Relaxed structures: Ibam Na3AgO2(001) on Fd-3m Si(100)

1 cell of Na3AgO2(001) on 4 of Si(100), with [100] along [001]; the film is strained by +0.8% and +0.6% in the plane and −0.4% along its normal. The learned potential PET-MAD placed the film on the substrate, for up to three pairs of terminations. DFT then relaxed up to 6 Å on each side of the interface, with the rest of the substrate held and the rest of the film rigid, and the same atoms of each slab alone.

The interface (16 Ag, 8 H, 48 Na, 32 O and 68 Si atoms), relaxed in r2SCAN+rVV10:
172
Lattice="3.8403 3.8403 0 -7.6806 7.6806 0 0 0 60.48" pbc="T T F"
H -1.918 5.5 6.788
H 1.923 5.5 6.788
H -5.758 9.34 6.788
H -1.918 9.34 6.788
H -1.926 3.691 7.938
H 1.915 3.691 7.938
H -5.766 7.531 7.938
H -1.926 7.531 7.938
Si -1.921 2.223 8.162
Si 1.92 2.223 8.162
Si -5.761 6.063 8.162
Si -1.921 6.063 8.162
Si -0.001 1.896 9.453
Si -3.842 5.736 9.453
Si -0.001 5.736 9.453
Si -3.842 9.576 9.453
Si 0 3.818 10.809
Si -3.84 7.658 10.809
Si 0 7.658 10.809
Si -3.84 11.498 10.809
Si -1.921 3.842 12.166
Si 1.92 3.842 12.166
Si -5.761 7.683 12.166
Si -1.921 7.683 12.166
Si -1.92 1.92 13.52
Si 1.92 1.92 13.52
Si -5.76 5.76 13.52
Si -1.92 5.76 13.52
Si 0 1.92 14.878
Si -3.84 5.76 14.878
Si 0 5.76 14.878
Si -3.84 9.601 14.878
Si 0 0 16.235
Si -3.84 3.84 16.235
Si 0 3.84 16.235
Si -3.84 7.681 16.235
Si -1.92 3.84 17.593
Si 1.92 3.84 17.593
Si -5.76 7.681 17.593
Si -1.92 7.681 17.593
Si -1.92 1.92 18.951
Si 1.92 1.92 18.951
Si -5.76 5.76 18.951
Si -1.92 5.76 18.951
Si 0 1.92 20.309
Si -3.84 5.76 20.309
Si 0 5.76 20.309
Si -3.84 9.601 20.309
Si 0 0 21.667
Si -3.84 3.84 21.667
Si 0 3.84 21.667
Si -3.84 7.681 21.667
Si -1.92 3.84 23.024
Si 1.92 3.84 23.024
Si -5.76 7.681 23.024
Si -1.92 7.681 23.024
Si -1.92 1.92 24.382
Si 1.92 1.92 24.382
Si -5.76 5.76 24.382
Si -1.92 5.76 24.382
Si 0.001 1.92 25.667
Si -3.837 5.763 25.709
Si -0.014 5.777 25.795
Si -3.84 9.597 25.788
Si -0.037 0.076 27.068
Si -0.025 3.766 27.062
Si -3.844 3.923 27.143
Si -3.838 7.617 27.128
Si 1.873 3.872 28.431
Si -5.807 7.702 28.433
Si -1.894 3.786 28.478
Si -1.927 7.684 28.544
Si -1.094 5.686 29.616
Si -2.798 9.685 29.675
Si 1.301 5.745 29.848
Si -5.274 9.664 29.765
Na -0.034 0.753 30.604
Na -4.319 6.755 31.231
O 1.713 2.04 31.251
O 1.922 5.596 31.366
Ag -2.233 4.814 31.455
Na -1.541 7.626 31.52
Ag -3.2 9.857 32.097
Na -0.245 2.874 32.511
O -3.763 4.452 32.711
O -3.376 7.892 32.824
Na 0.53 6.346 33.534
Na 2.369 4.155 33.553
Na -5.361 8.392 33.665
Na -3.264 6.123 33.987
Na -1.59 8.287 34.06
O -1.335 2.243 34.837
Ag -1.251 4.299 35.027
O 2.317 2.52 35.119
Ag -3.317 10.256 35.089
O -5.115 6.364 35.306
O -1.285 6.361 35.255
Na 0.516 2.559 36.583
Na 2.585 4.33 36.583
Na -3.175 6.25 36.583
Na 0.591 6.325 36.583
Na -5.17 8.245 36.583
Na -1.404 8.32 36.583
O 0.609 0.737 38.037
O -3.418 4.388 38.036
Ag -1.33 4.405 38.036
O 0.758 4.421 38.035
O -3.264 8.072 38.037
Ag -3.25 10.165 38.035
Na 0.516 2.56 39.489
Na 2.585 4.33 39.489
Na -3.176 6.25 39.489
Na 0.591 6.325 39.489
Na -5.17 8.245 39.489
Na -1.405 8.32 39.488
O -1.344 2.312 40.943
O 2.342 2.468 40.942
Ag -1.33 4.405 40.941
O -5.003 6.341 40.941
O -1.312 6.497 40.943
Ag -3.25 10.166 40.942
Na 0.516 2.559 42.394
Na 2.585 4.33 42.395
Na -3.175 6.25 42.394
Na 0.591 6.325 42.395
Na -5.17 8.245 42.395
Na -1.404 8.32 42.395
O 0.609 0.737 43.849
O -3.418 4.388 43.848
Ag -1.33 4.405 43.848
O 0.758 4.421 43.847
O -3.264 8.072 43.848
Ag -3.25 10.165 43.846
Na 0.516 2.56 45.301
Na 2.585 4.33 45.3
Na -3.176 6.25 45.301
Na 0.591 6.325 45.3
Na -5.17 8.245 45.3
Na -1.405 8.32 45.3
O -1.344 2.312 46.754
O 2.342 2.468 46.753
Ag -1.33 4.405 46.752
O -5.003 6.341 46.753
O -1.312 6.497 46.755
Ag -3.25 10.166 46.754
Na 0.516 2.559 48.206
Na 2.585 4.33 48.207
Na -3.175 6.25 48.206
Na 0.591 6.325 48.206
Na -5.17 8.245 48.206
Na -1.404 8.32 48.206
O -3.417 4.368 49.638
Ag -1.33 4.405 49.637
O 0.757 4.44 49.639
O 0.589 0.739 49.664
O -3.248 8.07 49.662
Ag -3.251 10.166 49.673
Na 0.553 2.612 51.017
Na -3.215 6.2 51.014
Na 0.588 6.328 51.009
Na -5.172 8.248 51.134
Na 2.6 4.343 51.215
Na -1.423 8.31 51.212
O -5.039 6.363 52.45
O -1.331 2.365 52.538
O 2.376 2.448 52.455
O -1.329 6.445 52.538
Ag -1.33 4.406 52.582
Ag -3.251 10.168 52.624
Na 0.623 1.761 53.616
Na -3.287 7.048 53.612
Na 0.59 6.331 53.743

The strained slab of Ibam Na3AgO2(001) alone (16 Ag, 48 Na and 32 O atoms), relaxed in r2SCAN+rVV10:
96
Lattice="3.8403 3.8403 0 -7.6806 7.6806 0 0 0 35.84" pbc="T T F"
Na -5.223 8.245 6.57
Na 2.408 5.177 6.704
Na -1.335 7.477 6.708
O 0.526 0.686 7.737
Ag -1.385 4.413 7.662
O -3.293 8.136 7.739
Ag -3.305 10.171 7.69
O -3.43 4.37 7.828
O 0.661 4.458 7.828
Na 0.441 2.563 9.083
Na -3.209 6.262 9.087
Na 0.537 6.334 9.169
Na 2.498 4.281 9.278
Na -5.224 8.254 9.298
Na -1.426 8.387 9.277
O -1.379 2.313 10.636
Ag -1.383 4.414 10.629
O -1.388 6.515 10.637
O 2.288 2.455 10.657
O -5.056 6.374 10.658
Ag -3.304 10.175 10.666
Na 0.462 2.57 12.105
Na 2.531 4.34 12.106
Na -3.229 6.261 12.105
Na 0.537 6.336 12.106
Na -5.223 8.256 12.106
Na -1.458 8.33 12.106
O 0.555 0.747 13.56
O -3.472 4.398 13.559
Ag -1.384 4.416 13.559
O 0.704 4.431 13.558
O -3.318 8.083 13.56
Ag -3.304 10.176 13.558
Na 0.462 2.57 15.012
Na 2.531 4.34 15.011
Na -3.23 6.26 15.012
Na 0.537 6.336 15.012
Na -5.223 8.256 15.012
Na -1.458 8.33 15.011
O -1.398 2.322 16.465
O 2.288 2.478 16.465
Ag -1.384 4.415 16.463
O -5.056 6.351 16.464
O -1.365 6.507 16.466
Ag -3.304 10.176 16.465
Na 0.462 2.57 17.917
Na 2.531 4.34 17.918
Na -3.229 6.261 17.917
Na 0.537 6.336 17.918
Na -5.223 8.256 17.917
Na -1.458 8.33 17.918
O 0.555 0.747 19.372
O -3.472 4.398 19.37
Ag -1.384 4.416 19.371
O 0.704 4.431 19.37
O -3.318 8.083 19.371
Ag -3.304 10.176 19.369
Na 0.462 2.57 20.823
Na 2.531 4.34 20.823
Na -3.23 6.26 20.824
Na 0.537 6.336 20.823
Na -5.223 8.256 20.823
Na -1.458 8.33 20.823
O -1.398 2.322 22.277
O 2.288 2.478 22.276
Ag -1.384 4.415 22.275
O -5.056 6.351 22.276
O -1.365 6.507 22.278
Ag -3.304 10.176 22.277
Na 0.462 2.57 23.729
Na 2.531 4.34 23.73
Na -3.229 6.261 23.729
Na 0.537 6.336 23.729
Na -5.223 8.256 23.729
Na -1.458 8.33 23.729
O 0.535 0.749 25.186
O -3.471 4.378 25.161
Ag -1.383 4.415 25.16
O 0.704 4.451 25.162
O -3.302 8.08 25.185
Ag -3.305 10.176 25.196
Na 0.499 2.622 26.54
Na -3.269 6.21 26.537
Na 0.534 6.338 26.532
Na 2.546 4.353 26.738
Na -5.226 8.258 26.657
Na -1.477 8.32 26.735
O 2.323 2.458 27.978
O -5.093 6.373 27.973
O -1.385 2.376 28.061
Ag -1.384 4.417 28.105
O -1.383 6.456 28.06
Ag -3.305 10.179 28.147
Na 0.569 1.771 29.139
Na -3.341 7.059 29.135
Na 0.537 6.341 29.266
